Relaxed point defects in MoMgN4Rb4 (I222)

Each is one defect in a periodic cell, named by the atoms that it adds and removes. Nearby atoms may have rearranged, and its site needn't be the most stable one. Unless it was free, the lattice is the bulk crystal's, which may come from another functional.

One N vacancy (Mg5Mo5N19Rb20, charge -1), loosely relaxed in r2SCAN:
49
Lattice="-3.3244 5.6696 8.3004 3.3244 5.6696 -8.3004 -9.9731 5.6696 -2.7668" pbc="T T T"
Rb -4.557 9.595 -9.573
Mg -6.602 11.642 -8.243
Rb -2.32 9.652 -7.261
N -2.29 6.751 -7.047
Rb 0.82 7.594 -6.998
N 2.262 4.908 -6.87
N -5.703 10.349 -6.733
N -7.714 12.421 -6.561
Mg -3.349 5.747 -5.49
Mo -6.67 11.318 -5.454
Rb -4.086 9.502 -4.593
N -7.733 10.274 -4.263
Rb 0.974 3.944 -4.212
Rb -0.741 7.387 -4.192
N -5.54 12.235 -4.232
N -2.215 4.636 -4.057
Rb -9.102 13.097 -4.063
Rb -7.52 7.346 -3.866
N -4.278 6.692 -3.826
Mo -3.179 5.598 -2.756
Mg -6.642 11.246 -2.705
Rb -2.854 9.281 -1.774
N -2.054 6.557 -1.589
N -4.16 4.56 -1.525
Rb -4.266 12.988 -1.515
Rb -0.799 3.623 -1.441
Rb -9.151 9.751 -1.433
N -7.692 12.419 -1.199
Rb -5.598 7.399 -1.138
N -5.722 10.302 -1.054
Mo -0.455 11.04 -0.282
Mg -3.086 5.629 -0.033
Mo -6.721 11.432 0.074
Rb -0.97 7.664 1.314
N -7.837 10.535 1.295
Rb -4.093 9.75 1.374
N -2.069 4.721 1.543
N -4.167 6.724 1.463
Rb -10.744 9.546 1.459
Rb -9.325 13.099 1.474
Rb -7.47 7.715 1.574
Mo -3.205 5.683 2.7
N -4.294 4.595 3.775
N -2.276 6.684 4.006
Rb -5.66 7.41 4.159
Rb -9.145 9.502 4.34
N -12.247 10.401 4.359
Mg -3.347 5.558 5.418
N -4.759 6.393 6.841

One Rb vacancy (Mg5Mo5N20Rb19, charge -1), loosely relaxed in r2SCAN:
49
Lattice="-3.3244 5.6696 8.3004 3.3244 5.6696 -8.3004 -9.9731 5.6696 -2.7668" pbc="T T T"
Rb -4.103 9.569 -9.749
Mg -6.644 11.363 -8.3
N -2.262 6.688 -7.138
Rb 0.71 7.366 -7.052
Rb -2.469 9.535 -6.934
N -5.565 10.37 -6.739
N -7.66 12.404 -6.747
Mg -3.24 5.684 -5.531
Mo -6.636 11.382 -5.547
N -7.713 10.336 -4.409
N -5.657 12.366 -4.277
Rb -7.586 7.508 -4.178
Rb -0.749 7.49 -4.164
Rb 0.785 3.896 -4.087
Rb -4.198 9.597 -4.105
Rb -9.038 13.175 -4.132
N -4.341 6.696 -4.007
N -2.214 4.712 -3.941
Mo -3.325 5.687 -2.769
Mg -6.777 11.241 -2.758
N -4.424 4.708 -1.589
N -8.958 6.734 -1.555
Rb -4.406 13.196 -1.591
N -2.306 6.693 -1.53
Rb -5.889 7.482 -1.366
Rb -2.441 9.599 -1.433
N -5.563 10.339 -1.247
N -7.771 12.264 -1.168
Rb -0.629 3.977 -0.874
Mo -0.007 0.037 0.011
Mg -3.404 5.685 -0.001
Rb -9.987 9.321 -0.026
Mo -6.627 11.292 -0.013
N -1.079 10.372 1.209
Rb -0.884 7.417 1.337
N -7.532 10.248 1.251
Rb -4.175 9.525 1.398
Rb -9.091 13.087 1.435
N -2.433 4.577 1.509
Rb -7.34 7.351 1.521
N -4.376 6.688 1.609
Mo -3.33 5.62 2.776
Rb -9.341 9.649 3.636
N -2.199 6.597 3.938
N -4.4 4.673 4.011
Rb -5.561 7.529 4.352
N -12.228 10.333 4.406
Mg -3.189 5.574 5.527
N -4.31 6.697 7.046

One interstitial N atom (Mg5Mo5N21Rb20, charge +1, atomic moments summing to 1.4 μB), loosely relaxed in r2SCAN:
51
Lattice="-3.3244 5.6696 8.3004 3.3244 5.6696 -8.3004 -9.9731 5.6696 -2.7668" pbc="T T T"
Rb -4.335 9.689 -9.45
Mo 3.236 5.723 -8.273
Mg -6.879 11.298 -8.3
N -2.468 6.636 -7.003
Rb -2.272 9.53 -6.945
Rb 0.789 7.463 -6.834
N -5.807 10.254 -6.776
N -7.979 12.206 -6.74
Mo -6.839 11.278 -5.571
Mg -3.361 5.728 -5.334
N -5.747 12.384 -4.495
Rb -4.206 9.651 -4.254
N -7.768 10.308 -4.247
Rb 0.772 3.692 -4.13
Rb -7.519 7.415 -4.103
Rb -0.918 7.473 -4.071
Rb -9.165 13.146 -4.05
N -4.415 6.794 -3.874
N -2.39 4.702 -3.811
Mg -6.638 11.434 -2.88
Mo -3.423 5.766 -2.636
N -9.038 6.673 -1.465
N -2.318 6.748 -1.479
Rb -9.274 9.546 -1.509
Rb -2.428 9.616 -1.521
Rb -3.984 13.349 -1.489
Rb -0.913 3.999 -1.376
N -4.509 4.832 -1.409
Rb -5.737 7.752 -1.298
N -5.36 10.67 -1.331
N -7.64 12.427 -1.253
Mo -6.525 11.451 -0.169
Mg -3.34 5.783 0.093
N -7.572 9.976 0.734
N -1.222 10.395 1.163
Rb -7.565 7.084 1.276
Rb -0.932 7.566 1.403
Rb -4.143 9.682 1.389
Rb -10.912 9.369 1.53
Rb -9.106 13.028 1.461
N -2.318 4.652 1.579
N -4.251 6.818 1.685
N -7.976 9.996 1.938
Mo -3.263 5.686 2.841
N -4.388 4.725 4.006
N -2.125 6.567 4.05
Rb -5.859 7.508 4.01
Rb -9.288 9.569 4.404
N -12.329 10.348 4.407
Mg -3.316 5.712 5.578
N -4.374 6.775 7.094

One interstitial N atom (Mg5Mo5N21Rb20, charge +3), loosely relaxed in r2SCAN:
51
Lattice="-3.3244 5.6696 8.3004 3.3244 5.6696 -8.3004 -9.9731 5.6696 -2.7668" pbc="T T T"
Rb -4.157 9.479 -9.71
Mg -6.711 11.121 -8.382
N -2.207 6.654 -7.099
Rb -2.47 9.473 -7.018
Rb 0.785 7.298 -6.874
N -7.93 12.061 -6.943
N -5.631 10.303 -6.784
Mo -6.787 11.294 -5.639
Mg -3.23 5.668 -5.501
N -5.863 12.523 -4.547
N -7.735 10.344 -4.331
Rb -0.974 7.523 -4.209
Rb -4.22 9.723 -4.161
Rb -9.147 13.133 -4.186
Rb 0.815 3.616 -3.934
N -2.232 4.622 -3.908
N -4.147 6.79 -3.876
Rb -7.066 7.739 -3.662
Mg -6.673 11.454 -2.822
Mo -3.208 5.681 -2.694
N -9.184 6.808 -1.624
N -4.345 4.756 -1.481
Rb -4.205 13.201 -1.492
N -2.102 6.586 -1.438
Rb -9.071 9.747 -1.45
Rb -0.95 3.753 -1.262
Rb -2.584 9.386 -1.337
N -5.557 10.393 -1.293
N -7.68 12.363 -1.174
Rb -5.379 7.579 -0.987
Mo -6.582 11.341 -0.017
Mg -3.194 5.632 0.057
N -0.653 10.089 0.885
Rb -7.779 7.409 1.074
N -7.574 10.285 1.207
Rb -10.707 9.112 1.328
Rb -0.714 7.311 1.486
Rb -4.066 9.779 1.563
Rb -8.998 13.067 1.613
N -2.424 4.482 1.71
N -3.972 6.847 1.735
N -11.411 11.543 2.768
Mo -3.286 5.594 2.856
N -12.068 10.859 3.723
Rb -6.161 7.589 3.801
N -4.622 4.809 3.864
Rb -9.068 9.82 4.068
N -2.039 6.255 4.41
Mo -13.224 11.412 5.406
Mg -3.904 5.695 5.5
N -4.579 6.559 7.165

One interstitial N atom (Mg5Mo5N21Rb20, charge -1), loosely relaxed in r2SCAN:
51
Lattice="-3.3244 5.6696 8.3004 3.3244 5.6696 -8.3004 -9.9731 5.6696 -2.7668" pbc="T T T"
Mo -6.479 11.239 -10.966
Rb -4.036 9.398 -9.721
Mg -6.43 11.278 -8.235
N -2.383 6.817 -7.142
Rb -5.689 7.584 -6.883
Rb -2.485 9.708 -6.919
Rb 1.092 7.326 -6.683
N -7.532 12.39 -6.743
N -5.426 10.392 -6.638
Mg -3.31 5.755 -5.574
Mo -6.532 11.406 -5.49
Rb -0.939 7.775 -4.275
N -7.591 10.364 -4.334
N -5.548 12.435 -4.257
Rb 0.991 3.982 -4.236
Rb -7.467 7.426 -4.188
Rb -9.204 13.038 -4.152
N -2.157 4.817 -4.077
N -1.403 10.619 -4.077
N -4.392 6.698 -4.035
Rb -4.2 9.586 -3.97
Mo -3.27 5.731 -2.846
Mg -6.602 11.403 -2.75
N -4.262 4.646 -1.671
N -2.302 6.788 -1.647
Rb -8.908 9.377 -1.557
Rb -0.766 3.865 -1.509
N -8.658 6.514 -1.494
Rb -5.653 7.453 -1.356
Rb -2.431 9.633 -1.242
N -5.548 10.409 -1.179
N -7.78 12.279 -1.233
Rb -3.985 13.161 -1.098
Mg -3.216 5.616 -0.045
Mo -6.676 11.368 -0.014
N -1.834 4.349 0.933
N -7.654 10.332 1.218
Rb -7.428 7.479 1.347
Rb -10.746 9.726 1.286
N -0.845 10.219 1.327
N -4.295 6.725 1.473
Rb -0.912 7.24 1.45
Rb -4.261 9.577 1.489
N -2.683 4.446 2.028
Mo -3.565 5.766 2.96
Rb -9.098 9.626 4.045
N -2.362 6.746 4.088
Rb -5.957 7.65 4.303
N -12.197 10.276 4.308
Mg -3.376 5.751 5.668
N -4.236 6.67 7.341

One interstitial Rb atom (Mg5Mo5N20Rb21, charge +1), loosely relaxed in r2SCAN:
51
Lattice="-3.3244 5.6696 8.3004 3.3244 5.6696 -8.3004 -9.9731 5.6696 -2.7668" pbc="T T T"
Mo -6.607 11.321 -11.032
Rb -4.25 9.613 -9.518
Mg -6.655 11.32 -8.264
N -2.313 6.569 -7.052
Rb 1.19 7.767 -6.718
Rb -2.614 9.46 -6.7
N -5.647 10.329 -6.663
N -7.719 12.342 -6.735
Mg -3.473 5.702 -5.467
Mo -6.717 11.335 -5.486
Rb 0.922 3.881 -4.33
Rb -0.798 7.084 -4.275
N -0.877 10.124 -4.263
N -7.781 10.333 -4.302
N -5.711 12.358 -4.252
Rb -7.47 7.482 -4.083
Rb -8.984 13.197 -4.102
N -2.565 4.452 -3.941
N -4.31 6.776 -3.867
Rb -4.385 9.569 -3.916
Mo -3.396 5.604 -2.699
Mg -6.761 11.335 -2.713
Rb -1.964 9.059 -1.814
Rb -0.808 3.771 -1.52
N -4.567 4.775 -1.491
N -2.171 6.394 -1.519
N -8.993 6.736 -1.505
Rb -9.164 9.626 -1.459
Rb -4.599 13.438 -1.483
Rb -5.896 7.347 -1.216
N -7.748 12.405 -1.161
N -5.825 10.252 -1.132
Mg -3.375 5.572 0.053
Rb -3.381 11.007 0.062
Mo -6.799 11.333 0.065
N -0.931 10.233 1.225
Rb -0.866 7.336 1.296
N -7.896 10.413 1.288
Rb -7.777 7.519 1.408
Rb -9.278 13.148 1.386
Rb -10.874 9.607 1.478
N -2.187 4.764 1.597
N -4.559 6.412 1.626
Rb -4.875 9.066 1.886
Mo -3.346 5.604 2.807
N -2.417 6.753 3.987
Rb -9.176 9.615 4.163
N -12.149 10.415 4.348
Rb -5.961 7.068 4.356
Mg -3.29 5.683 5.569
N -4.451 6.547 7.151

N in place of one Rb atom (Mg5Mo5N21Rb19, charge -2), loosely relaxed in r2SCAN:
50
Lattice="-3.3244 5.6696 8.3004 3.3244 5.6696 -8.3004 -9.9731 5.6696 -2.7668" pbc="T T T"
Rb -3.946 9.749 -10.154
Mg -6.583 11.379 -8.188
Rb -2.551 9.657 -7.115
N -2.247 6.778 -6.937
Rb 0.909 7.625 -6.652
N -7.729 12.382 -6.588
N -5.673 10.316 -6.545
Mg -3.336 5.678 -5.415
Mo -6.714 11.366 -5.383
N -7.781 10.376 -4.161
N -5.677 12.414 -4.21
Rb -0.909 7.507 -4.096
Rb -4.121 9.646 -4.135
Rb 0.84 3.913 -3.976
Rb -7.491 7.431 -3.966
Rb -9.232 13.067 -4.032
N -2.245 4.687 -3.884
N -4.381 6.703 -3.886
Mo -3.329 5.674 -2.695
Mg -6.708 11.387 -2.632
N -9.427 7.109 -1.997
N -2.244 6.713 -1.54
N -4.329 4.727 -1.433
Rb -4.247 13.233 -1.415
Rb -2.639 9.498 -1.296
Rb -5.674 7.647 -1.191
Rb -0.823 3.74 -1.069
N -5.516 10.498 -1.11
N -7.682 12.45 -1.042
N -8.529 6.906 -0.937
Rb -9.35 9.704 -0.858
Mo -0.347 11.398 -0.122
Mg -3.254 5.782 0.036
Mo -6.579 11.443 0.121
N -7.557 10.362 1.299
N -1.143 10.489 1.366
N -2.205 4.785 1.526
Rb -7.436 7.407 1.51
Rb -0.819 7.663 1.522
N -4.278 6.804 1.58
Rb -4.174 9.708 1.597
Rb -9.11 13.115 1.561
Mo -3.263 5.712 2.757
Rb -10.013 9.424 2.775
N -4.391 4.664 3.833
N -2.265 6.677 4.042
Rb -5.759 7.504 4.246
N -12.46 10.325 4.356
Mg -3.378 5.553 5.471
N -4.759 6.513 6.884

N in place of one Rb atom (Mg5Mo5N21Rb19, charge -1, atomic moments summing to 0.7 μB), loosely relaxed in r2SCAN:
50
Lattice="-3.3244 5.6696 8.3004 3.3244 5.6696 -8.3004 -9.9731 5.6696 -2.7668" pbc="T T T"
Rb -3.882 9.653 -10.161
Mg -6.604 11.321 -8.15
Rb -2.526 9.649 -7.088
N -2.249 6.759 -6.938
Rb 0.905 7.639 -6.641
N -7.707 12.394 -6.63
N -5.665 10.312 -6.544
Mg -3.358 5.656 -5.413
Mo -6.713 11.381 -5.395
Rb -4.133 9.635 -4.156
N -7.798 10.409 -4.182
N -5.68 12.418 -4.218
Rb -7.462 7.494 -4.076
Rb -0.965 7.492 -4.121
Rb -9.256 13.063 -4.078
Rb 0.813 3.907 -3.972
N -2.276 4.668 -3.867
N -4.399 6.699 -3.882
Mo -3.355 5.668 -2.687
Mg -6.707 11.39 -2.638
N -9.34 7.167 -1.993
N -2.264 6.706 -1.532
N -4.36 4.734 -1.415
Rb -4.238 13.232 -1.397
Rb -2.66 9.483 -1.335
Rb -5.698 7.643 -1.204
Rb -0.85 3.779 -1.082
N -5.507 10.485 -1.122
N -7.675 12.44 -1.05
N -8.567 6.89 -0.933
Rb -9.37 9.799 -0.857
Mo -0.316 11.378 -0.1
Mg -3.278 5.788 0.05
Mo -6.571 11.428 0.112
N -7.562 10.349 1.282
N -1.118 10.501 1.346
N -2.215 4.785 1.535
Rb -0.834 7.638 1.503
Rb -9.064 13.122 1.507
N -4.28 6.807 1.616
Rb -7.43 7.444 1.559
Rb -4.175 9.71 1.588
Mo -3.258 5.711 2.778
Rb -10.032 9.452 2.761
N -4.377 4.666 3.872
N -2.244 6.67 4.064
Rb -5.749 7.489 4.274
N -12.431 10.353 4.395
Mg -3.348 5.548 5.482
N -4.729 6.486 6.951

N in place of one Mg atom (Mg4Mo5N21Rb20, charge +1), loosely relaxed in r2SCAN:
50
Lattice="-3.3244 5.6696 8.3004 3.3244 5.6696 -8.3004 -9.9731 5.6696 -2.7668" pbc="T T T"
Rb -4.031 9.725 -9.706
N -6.892 10.285 -9.432
N -6.642 10.942 -8.303
N -6.399 10.281 -7.172
Rb -2.202 9.24 -7.065
N -2.05 6.462 -7.027
Rb 1.446 7.414 -6.411
N -7.736 12.87 -6.201
Mo -6.844 11.499 -5.483
Rb -7.371 7.665 -4.404
N -5.438 12.082 -4.438
N -1.149 10.265 -4.284
N -7.901 10.606 -4.256
Rb -4.056 9.503 -4.234
Rb 0.718 4.049 -4.125
Rb -0.85 7.42 -4.089
N -2.271 4.582 -3.955
N -4.342 6.622 -4.009
Rb -9.235 13.335 -3.878
Mo -3.321 5.603 -2.775
Mo -9.763 5.834 -2.825
Mg -6.504 11.34 -2.754
N -8.879 7.208 -2.104
N -4.363 4.581 -1.589
N -2.306 6.619 -1.532
Rb -9.168 9.998 -1.506
Rb -5.786 7.423 -1.434
Rb -0.965 3.626 -1.298
Rb -2.59 9.506 -1.325
N -5.492 10.264 -1.252
N -7.4 12.461 -1.158
Rb -3.951 13.042 -1.235
Mg -3.367 5.591 -0.013
Mo -6.464 11.283 -0.001
Rb -8.097 7.418 0.87
N -7.624 10.322 1.137
Rb -8.897 13.116 1.246
N -4.588 6.465 1.487
Rb -1.107 7.463 1.483
Rb -4.436 9.245 1.525
Rb -10.775 9.99 1.496
N -2.345 4.647 1.625
Mo -3.503 5.612 2.763
Mg -6.599 11.266 2.775
N -2.559 6.787 3.916
Rb -6.016 7.374 3.986
Rb -9.001 9.298 4.064
N -12.034 10.603 4.252
Mg -3.456 5.676 5.517
N -4.526 6.411 7.202

N in place of one Mo atom (Mg5Mo4N21Rb20, charge +1, atomic moments summing to 1.4 μB), loosely relaxed in r2SCAN:
50
Lattice="-3.3244 5.6696 8.3004 3.3244 5.6696 -8.3004 -9.9731 5.6696 -2.7668" pbc="T T T"
Rb -4.401 9.67 -9.734
Mg -6.573 11.489 -8.38
N -2.286 6.735 -7.089
Rb -2.467 9.637 -7.113
Rb 0.987 7.504 -6.888
N -5.664 10.311 -6.847
N -7.781 12.28 -6.808
Rb -5.882 7.439 -6.593
Mo -6.689 11.295 -5.613
Mg -3.336 5.69 -5.538
N -7.693 10.271 -4.375
N -5.624 12.32 -4.435
Rb -0.919 7.475 -4.291
Rb 0.839 3.828 -4.159
Rb -4.203 9.536 -4.249
Rb -9.184 12.975 -4.194
N -2.265 4.599 -4.018
N -4.327 6.651 -3.919
Rb -7.876 7.293 -3.869
N -9.489 15.897 -3.781
Mo -3.253 5.62 -2.766
Mg -6.628 11.359 -2.812
N -2.149 6.597 -1.58
N -4.271 4.633 -1.53
Rb -2.514 9.405 -1.457
Rb -9.112 9.791 -1.479
Rb -0.958 3.694 -1.381
Rb -4.187 13.092 -1.37
Rb -5.613 7.553 -1.347
N -7.685 12.439 -1.262
N -5.599 10.429 -1.196
N -8.562 6.979 -1.103
N -0.416 10.991 -0.367
Mg -3.208 5.69 0.008
Mo -6.676 11.44 -0.013
N -0.785 10.66 0.883
N -7.743 10.443 1.187
Rb -7.464 7.567 1.335
Rb -10.726 9.474 1.361
Rb -4.239 9.675 1.401
Rb -0.761 7.562 1.459
N -2.195 4.692 1.591
N -4.213 6.769 1.568
Mo -3.268 5.683 2.773
N -4.426 4.686 3.895
N -2.256 6.597 4.102
Rb -5.847 7.386 4.105
Rb -9.024 9.5 4.203
Mg -3.416 5.554 5.493
N -4.343 6.337 7.273

N in place of one Mo atom (Mg5Mo4N21Rb20, charge +3), loosely relaxed in r2SCAN:
50
Lattice="-3.3244 5.6696 8.3004 3.3244 5.6696 -8.3004 -9.9731 5.6696 -2.7668" pbc="T T T"
N -6.58 11.583 -10.085
Rb -4.222 9.536 -9.732
Mg -6.616 11.464 -8.02
N -2.264 6.645 -7.021
Rb -2.53 9.535 -6.981
Rb 0.76 7.576 -6.861
N -5.635 10.295 -6.736
N -7.732 12.339 -6.617
Mo -6.64 11.271 -5.431
N -5.548 12.236 -4.296
Rb -7.601 7.364 -4.21
Rb -0.971 7.357 -4.171
N -7.68 10.278 -4.24
Rb -9.158 13.038 -4.159
Rb -4.123 9.436 -4.09
N -4.533 6.588 -4.025
Rb 0.753 3.817 -3.949
N -2.421 4.574 -3.935
N -9.342 16.067 -3.916
Mo -3.475 5.65 -2.788
Mg -6.57 11.311 -2.702
N -2.413 6.724 -1.63
N -4.521 4.696 -1.545
Rb -9.022 9.684 -1.503
N -9.018 6.668 -1.44
Rb -5.77 7.565 -1.373
Rb -4.315 13.213 -1.403
Rb -1.091 3.923 -1.283
Rb -2.492 9.545 -1.279
N -5.487 10.372 -1.159
N -7.642 12.349 -1.192
Mg -3.408 5.732 -0.061
Mo -6.591 11.334 0.031
N -7.655 10.258 1.158
Rb -10.733 9.554 1.266
N -2.227 4.72 1.435
Rb -0.813 7.37 1.444
N -4.395 6.664 1.542
Rb -7.4 7.392 1.467
Rb -9.021 13.098 1.483
Rb -4.38 9.48 1.584
Mo -3.318 5.639 2.663
Mg -6.714 11.282 2.772
N -4.346 4.556 3.822
N -2.272 6.62 3.931
Rb -9.044 9.408 4.031
Rb -5.782 7.33 4.239
Mg -3.358 5.531 5.296
N -4.214 6.51 7.022
N -3.419 5.687 7.562

N in place of one Mo atom (Mg5Mo4N21Rb20, charge -1), loosely relaxed in r2SCAN:
50
Lattice="-3.3244 5.6696 8.3004 3.3244 5.6696 -8.3004 -9.9731 5.6696 -2.7668" pbc="T T T"
Rb -4.583 9.756 -9.838
Mg -6.463 11.61 -8.403
Rb -2.562 9.713 -7.253
N -2.281 6.801 -7.077
Rb 1.185 7.47 -6.936
N -5.676 10.297 -6.81
N -7.779 12.282 -6.761
Rb -6.007 7.466 -6.429
Mo -6.679 11.296 -5.596
Mg -3.303 5.762 -5.523
Rb -0.847 7.529 -4.385
N -7.678 10.256 -4.352
N -5.605 12.322 -4.388
Rb 0.957 3.844 -4.262
Rb -4.172 9.588 -4.286
Rb -9.171 12.954 -4.215
N -2.184 4.622 -4.065
N -4.207 6.71 -3.871
Rb -8.099 7.12 -3.732
Mo -3.15 5.613 -2.768
Mg -6.627 11.375 -2.788
N -4.185 4.6 -1.57
N -2.035 6.521 -1.557
Rb -2.582 9.275 -1.475
Rb -9.029 9.736 -1.464
Rb -0.833 3.642 -1.411
Rb -5.695 7.539 -1.367
N -7.674 12.514 -1.254
Rb -4.135 13.049 -1.307
N 0.318 10.076 -1.073
N -5.65 10.456 -1.131
N -8.5 7.1 -1.038
N -0.577 10.862 -0.374
Mg -3.162 5.655 0
Mo -6.714 11.517 0.018
N -0.891 10.572 0.899
Rb -10.679 9.457 1.318
N -7.794 10.579 1.253
Rb -0.711 7.53 1.441
Rb -7.398 7.665 1.383
Rb -4.203 9.738 1.37
N -4.174 6.796 1.514
N -2.206 4.672 1.608
Mo -3.297 5.684 2.755
N -4.513 4.7 3.821
N -2.317 6.573 4.109
Rb -5.812 7.416 4.167
Rb -8.998 9.502 4.231
Mg -3.512 5.479 5.499
N -4.504 6.231 7.22

N in place of one Mo atom (Mg5Mo4N21Rb20, charge +2, atomic moments summing to 0.7 μB), loosely relaxed in r2SCAN:
50
Lattice="-3.3244 5.6696 8.3004 3.3244 5.6696 -8.3004 -9.9731 5.6696 -2.7668" pbc="T T T"
N -6.621 11.564 -10.065
Rb -4.332 9.635 -9.775
Mg -6.568 11.476 -8.058
N -2.25 6.627 -7.027
Rb -2.548 9.526 -7.041
Rb 0.91 7.48 -6.933
N -5.647 10.298 -6.682
N -7.727 12.342 -6.628
Mo -6.675 11.285 -5.427
Rb -0.939 7.379 -4.255
N -5.583 12.268 -4.279
N -7.72 10.295 -4.225
Rb -9.188 13.09 -4.199
Rb -7.692 7.347 -4.139
Rb -4.135 9.475 -4.086
Rb 0.792 3.838 -3.978
N -4.475 6.605 -4.013
N -2.365 4.581 -3.949
N -9.329 16.072 -3.937
Mo -3.412 5.652 -2.789
Mg -6.613 11.333 -2.697
N -4.469 4.695 -1.567
N -2.346 6.702 -1.619
Rb -8.99 9.58 -1.481
N -8.927 6.657 -1.412
Rb -5.797 7.515 -1.383
Rb -4.323 13.21 -1.393
Rb -1.036 3.876 -1.284
Rb -2.455 9.55 -1.269
N -5.535 10.358 -1.157
N -7.649 12.38 -1.162
Mg -3.387 5.721 -0.063
Mo -6.618 11.335 0.039
Rb -10.772 9.549 1.247
N -7.686 10.284 1.19
N -2.253 4.692 1.441
Rb -7.43 7.406 1.435
N -4.409 6.656 1.522
Rb -0.737 7.305 1.455
Rb -4.353 9.47 1.558
Rb -9.047 13.106 1.554
Mo -3.336 5.634 2.661
Mg -6.693 11.279 2.777
N -4.386 4.584 3.828
N -2.301 6.632 3.914
Rb -9.085 9.456 4.068
Rb -5.815 7.343 4.23
Mg -3.376 5.551 5.32
N -4.233 6.494 7.023
N -3.426 5.675 7.625

Rb in place of one N atom (Mg5Mo5N19Rb21, charge +2), loosely relaxed in r2SCAN:
50
Lattice="-3.3244 5.6696 8.3004 3.3244 5.6696 -8.3004 -9.9731 5.6696 -2.7668" pbc="T T T"
Mg -6.845 11.306 -8.263
Rb 0.694 7.384 -7.142
Rb -2.326 9.308 -6.808
N -5.574 10.56 -6.757
N -7.998 12.19 -6.798
Mo -6.815 11.399 -5.568
N -7.735 10.257 -4.398
Rb -0.908 7.295 -4.301
N -6.034 12.576 -4.335
Rb 0.802 3.762 -4.158
Rb -4.26 9.796 -4.249
Rb -9.237 13.086 -4.205
N -2.45 4.551 -4.017
N -4.297 6.786 -4.025
Rb -7.323 7.537 -3.992
Mo -3.393 5.652 -2.815
Mg -6.84 11.338 -2.818
Rb -2.249 9.537 -1.712
Rb -4.428 13.249 -1.68
N -4.573 4.788 -1.59
N -2.283 6.577 -1.606
Rb -7.785 14.794 -1.466
Rb -5.052 7.958 -1.445
Rb -0.83 3.963 -1.333
Rb -9.253 9.577 -1.304
N -5.6 10.505 -1.333
N -7.917 12.191 -1.228
Rb -6.867 6.047 -0.119
Mo -6.717 11.326 -0.064
Mo -0.026 11.294 -0.123
Mg -3.376 5.597 -0.04
N -7.734 10.311 1.143
N -5.676 12.325 1.138
N -0.99 10.376 1.158
Rb -1.007 7.426 1.271
Rb -4.117 9.672 1.327
Rb -10.945 9.306 1.424
Rb -9.211 13.102 1.386
N -2.319 4.577 1.483
N -4.381 6.627 1.56
Rb -7.41 7.9 2.229
Mo -3.29 5.598 2.725
Mg -6.714 11.346 2.708
N -2.184 6.611 3.877
N -4.25 4.596 4.008
Rb -9.328 9.88 4.149
N -12.178 10.336 4.342
Rb -5.354 7.429 4.465
Mg -3.097 5.652 5.465
N -4.285 6.675 7.022

Rb in place of one N atom (Mg5Mo5N19Rb21, charge +1, atomic moments summing to 0.6 μB), loosely relaxed in r2SCAN:
50
Lattice="-3.3244 5.6696 8.3004 3.3244 5.6696 -8.3004 -9.9731 5.6696 -2.7668" pbc="T T T"
Mg -6.794 11.473 -8.258
Rb 0.755 7.382 -7.182
N -2.297 6.672 -7.13
Rb -2.328 9.299 -6.787
N -5.605 10.557 -6.72
N -8.065 12.136 -6.716
Mo -6.84 11.378 -5.528
Rb -0.885 7.311 -4.313
N -7.72 10.217 -4.33
N -6.053 12.582 -4.306
Rb 0.876 3.739 -4.194
Rb -4.28 9.804 -4.245
Rb -9.281 13.035 -4.189
N -2.413 4.596 -3.995
N -4.298 6.807 -4.03
Rb -7.403 7.481 -3.999
Mo -3.389 5.686 -2.811
Mg -6.829 11.347 -2.781
Rb -2.307 9.547 -1.706
Rb -4.419 13.278 -1.693
N -4.569 4.802 -1.608
N -2.304 6.616 -1.587
Rb -5.177 7.958 -1.463
Rb -7.808 14.799 -1.525
Rb -0.807 3.972 -1.357
Rb -9.221 9.582 -1.326
N -5.556 10.534 -1.305
N -7.886 12.216 -1.183
Mo -0.027 11.206 -0.177
Rb -6.89 5.963 -0.094
Mg -3.391 5.621 -0.046
Mo -6.678 11.355 -0.032
N -7.693 10.359 1.183
N -0.93 10.365 1.228
Rb -0.989 7.423 1.294
Rb -4.079 9.678 1.323
Rb -10.94 9.234 1.388
Rb -9.202 13.113 1.416
N -2.342 4.575 1.459
N -4.381 6.653 1.55
Rb -7.474 7.886 2.176
Mo -3.301 5.598 2.705
Mg -6.677 11.363 2.728
N -2.178 6.579 3.863
N -4.286 4.601 3.967
Rb -9.34 9.895 4.12
N -12.227 10.213 4.254
Rb -5.355 7.464 4.421
Mg -3.123 5.615 5.437
N -4.234 6.696 6.994

Mg in place of one N atom (Mg6Mo5N19Rb20, charge +1), loosely relaxed in r2SCAN:
50
Lattice="-3.3244 5.6696 8.3004 3.3244 5.6696 -8.3004 -9.9731 5.6696 -2.7668" pbc="T T T"
Rb -4.293 9.691 -9.614
Mg -6.952 11.116 -8.028
Rb -2.283 9.461 -7.139
N -2.095 6.66 -6.918
Rb 0.723 7.37 -6.918
N -5.799 10.182 -6.624
N -7.889 12.199 -6.552
Mg -3.316 5.686 -5.482
Mo -6.734 11.258 -5.378
Rb -4.055 9.549 -4.49
Rb -7.193 7.446 -4.282
N -5.579 12.285 -4.32
Rb -0.841 7.359 -4.097
N -7.714 10.316 -4.081
Rb -9.09 13.093 -4.003
Rb 0.706 3.682 -3.858
N -2.366 4.535 -3.931
N -4.288 6.735 -3.923
Mo -3.325 5.634 -2.74
Mg -6.476 11.313 -2.658
Rb -2.659 9.422 -1.702
N -4.465 4.724 -1.544
N -2.211 6.572 -1.531
Mg -9.008 7.326 -1.544
Rb -4.194 13.234 -1.544
Rb -9.368 10.633 -1.319
Rb -5.531 7.633 -1.189
Rb -0.984 3.734 -1.148
N -5.379 10.422 -1.097
N -7.338 12.558 -1.139
Mo -0.244 11.123 -0.321
Mg -3.333 5.639 -0.03
Mo -6.438 11.436 0.082
Rb -1.266 7.728 1.204
N -7.636 10.473 1.171
Rb -9.144 13.054 1.157
Rb -10.757 9.303 1.346
N -0.983 10.499 1.295
N -2.292 4.548 1.436
Rb -4.073 9.661 1.533
N -4.242 6.704 1.552
Rb -7.423 7.618 1.585
Mo -3.231 5.588 2.685
N -4.278 4.589 3.872
N -2.086 6.532 3.868
Rb -5.678 7.279 4.175
Rb -9.124 9.551 4.169
N -12.153 10.341 4.292
Mg -3.164 5.567 5.367
N -4.515 6.489 6.822
